Relaxed structures from a DFT study of interstitial H in a stack of monoclinic HfO2(010) between W(110) electrodes with 5.6 more O per nm²

They can include metastable forms and reference structures, such as a clean host or a free molecule. Learned potentials proposed many of the starting structures, and made any amorphous part.

A periodic cell (HHf56O124W75), relaxed in r2SCAN:
256
Lattice="10.59 0 0 -1.6816 10.0883 0 -0.566 0.2273 30.3975" pbc="T T T"
W 2.493 0.902 0.037
W 10.441 0.087 0.12
W 2.645 3.523 0.058
W 0.239 5.514 0.083
W 3.039 8.839 0.066
W 6.375 0.475 2.134
W 4.426 7.882 2.139
W 9.079 1.148 2.211
W 3.936 2.491 2.221
W 6.634 3.16 2.156
W 9.332 3.827 2.205
W 1.429 4.498 2.237
W 4.166 5.183 2.186
W 6.866 5.853 2.162
W -1.031 6.535 2.198
W 1.67 7.183 2.24
W 7.131 8.542 2.179
W -0.747 9.217 2.244
W 1.967 9.877 2.193
W 1.191 1.826 2.255
W 2.402 0.804 4.444
W 5.141 1.478 4.382
W 7.842 2.147 4.428
W 2.677 3.496 4.425
W 5.4 4.162 4.405
W 8.109 4.845 4.442
W 2.938 6.186 4.4
W 5.647 6.851 4.411
W 8.356 7.529 4.443
W 0.467 8.199 4.447
W 3.197 8.881 4.405
W 5.902 9.542 4.421
W 10.286 0.131 4.459
W -0.054 2.826 4.451
W 0.209 5.506 4.481
W 1.176 1.806 6.647
W 3.887 2.463 6.61
W 6.616 3.162 6.641
W 4.158 5.154 6.614
W 6.89 5.845 6.645
W 4.416 7.85 6.65
W 2.001 9.883 6.609
W 6.359 0.447 6.666
W 9.071 1.143 6.71
W 9.321 3.832 6.737
W 1.425 4.486 6.661
W 1.728 7.191 6.66
W 7.119 8.54 6.692
W -0.774 9.19 6.713
W -1.023 6.505 6.758
W 5.312 4.21 8.71
W 0.602 8.24 8.745
W 2.393 0.756 8.829
W 5.067 1.519 8.811
W 2.636 3.375 8.821
W 5.563 6.897 8.793
W 10.298 0.158 8.883
W 7.725 2.138 8.89
W 0.343 5.499 8.931
W 2.885 6.045 8.85
W 3.174 8.826 8.917
W 5.803 9.614 8.857
W -0.038 2.839 8.969
W 8.005 4.825 8.968
W 8.19 7.496 9.013
O -0.457 7.155 10.133
O 4.873 8.322 10.213
O -0.758 4.466 10.308
O 4.716 5.69 10.486
O 8.164 8.935 10.518
O 7.778 0.725 10.643
O 7.734 3.433 10.609
O -0.297 1.515 10.681
O 1.873 5.872 10.701
O 7.702 6.22 10.711
O 2.098 8.529 10.757
O 2.384 0.663 10.864
O 4.9 1.456 10.916
H 3.914 2.623 10.954
O 3.152 3.282 10.955
Hf 5.988 7.15 11.646
Hf 6.648 2.092 11.704
Hf 1.393 2.195 11.672
Hf 0.758 7.262 11.791
Hf 7.677 10.165 12.035
Hf 8.476 4.839 12.056
Hf 3.246 5.053 12.079
Hf 2.278 10.111 12.112
O 1.496 3.966 12.722
O 6.06 8.908 12.67
O 6.775 3.865 12.804
O 0.692 8.924 12.893
O -0.655 6.244 12.972
O 4.656 6.343 13.044
O 0.166 1.278 13.16
O 8.068 1.332 13.192
O 7.268 6.29 13.217
O 2.014 6.364 13.245
O 5.458 1.248 13.269
O 2.776 1.358 13.267
O 9.445 3.807 13.507
O 4.119 3.889 13.537
O 3.338 8.887 13.469
O 8.581 8.929 13.496
Hf 0.541 4.917 14.232
Hf 5.03 9.941 14.201
Hf 5.835 4.937 14.262
Hf -0.32 10.003 14.28
Hf 8.53 7.23 14.649
Hf 9.376 2.147 14.706
Hf 4.096 2.166 14.717
Hf 3.257 7.248 14.705
O 0.528 3.196 15.336
O -0.333 8.242 15.338
O 5.008 8.238 15.321
O 5.814 3.222 15.373
O 2.659 0.767 15.743
O 7.956 0.755 15.699
O -0.852 5.805 15.73
O 1.802 5.814 15.714
O 7.101 5.812 15.726
O 5.318 0.749 15.82
O 0.006 0.76 15.804
O 4.452 5.82 15.765
O 7.628 8.251 16.143
O 3.164 3.218 16.174
O 8.464 3.207 16.154
O 2.327 8.269 16.15
Hf 6.729 2.136 16.843
Hf 0.583 7.191 16.829
Hf 5.895 7.187 16.847
Hf 1.436 2.154 16.856
Hf 8.464 4.945 17.259
Hf 3.169 4.951 17.268
Hf 2.337 9.997 17.282
Hf 7.627 9.977 17.279
O 1.43 3.898 17.92
O 6.733 3.887 17.927
O 0.588 8.933 17.921
O 5.884 8.934 17.918
O 0.145 1.275 18.309
O 5.444 1.288 18.319
O -0.705 6.321 18.274
O 4.599 6.326 18.291
O 2.792 1.291 18.377
O 8.089 1.278 18.376
O 1.949 6.341 18.362
O 7.246 6.332 18.375
O 9.364 3.882 18.744
O 4.074 3.891 18.752
O 3.239 8.936 18.757
O 8.518 8.928 18.764
Hf 0.509 4.927 19.418
Hf 5.813 4.926 19.426
Hf -0.32 9.974 19.427
Hf 4.978 9.981 19.433
Hf 4.067 2.153 19.864
Hf 9.361 2.155 19.872
Hf 3.225 7.201 19.855
Hf 8.517 7.197 19.87
O 0.505 3.189 20.502
O 5.798 3.2 20.528
O -0.33 8.237 20.507
O 4.975 8.245 20.513
O 2.642 0.742 20.876
O 7.937 0.751 20.903
O 1.793 5.808 20.855
O 7.087 5.816 20.886
O -0.012 0.759 20.998
O 5.291 0.76 20.982
O -0.85 5.798 20.953
O 4.446 5.812 20.956
O 3.128 3.195 21.308
O 8.431 3.201 21.327
O 2.314 8.249 21.335
O 7.625 8.248 21.369
Hf 1.413 2.122 22.02
Hf 6.712 2.136 22.033
Hf 0.584 7.177 22.004
Hf 5.882 7.205 22.021
Hf 3.159 4.934 22.411
Hf 8.453 4.94 22.448
Hf 2.335 9.978 22.454
Hf 7.61 9.979 22.488
O 1.423 3.872 23.062
O 6.724 3.874 23.111
O 0.58 8.91 23.127
O 5.87 8.931 23.139
O 0.127 1.238 23.548
O 2.78 1.279 23.483
O 5.431 1.27 23.519
O -0.714 6.339 23.466
O 1.955 6.332 23.481
O 4.599 6.342 23.475
O 8.064 1.271 23.569
O 7.245 6.333 23.555
O 4.084 3.893 23.852
O 9.35 3.858 23.873
O 3.237 8.919 23.934
O 8.484 8.912 24.001
Hf 0.507 4.924 24.535
Hf 5.818 4.956 24.566
Hf -0.346 9.904 24.591
Hf 4.941 9.947 24.651
Hf 3.978 2.187 25.005
Hf 3.257 7.162 25.029
Hf 9.277 2.158 25.078
Hf 8.518 7.176 25.119
O 0.393 3.214 25.635
O 5.625 3.313 25.749
O 4.942 8.238 25.794
O -0.386 8.264 25.836
O 2.537 0.778 25.95
O 1.856 5.766 25.93
O 7.816 0.774 26.104
O -0.8 5.774 26.062
O 4.492 5.802 26.127
O 7.143 5.766 26.051
O 5.173 0.893 26.281
O 2.942 3.221 26.349
O 8.197 3.26 26.364
O 2.264 8.31 26.391
O -0.202 0.861 26.494
O 7.495 8.261 26.574
Hf 0.762 7.009 27.139
Hf 6.562 2.342 27.242
Hf 5.946 6.988 27.211
Hf 1.214 2.336 27.284
Hf 2.028 10.005 27.436
Hf 3.477 4.714 27.686
Hf 8.825 4.781 27.699
Hf 7.346 9.957 27.664
O -0.537 3.17 28.28
O 2.301 1.044 28.442
O 2.417 6.351 28.397
O 4.782 3.044 28.548
O 1.896 3.795 28.49
O -0.26 5.945 28.483
O 7.473 1.053 28.635
O 7.635 6.344 28.642
O 0.999 8.569 28.607
O 7.28 3.712 28.701
O 5.044 5.776 28.685
O 5.741 8.452 28.686
O -1.833 9.018 29.014
O 3.369 10.244 29.028
W 4.586 1.772 30.349
W -0.55 2.987 30.263
W 4.813 4.391 30.349
W -0.125 8.475 30.327
W 5.416 9.807 30.274
W 7.423 2.353 30.376
W 7.568 5.04 30.369
W 2.367 6.42 30.386
W 5.093 7.116 30.392
W 7.842 7.671 30.357
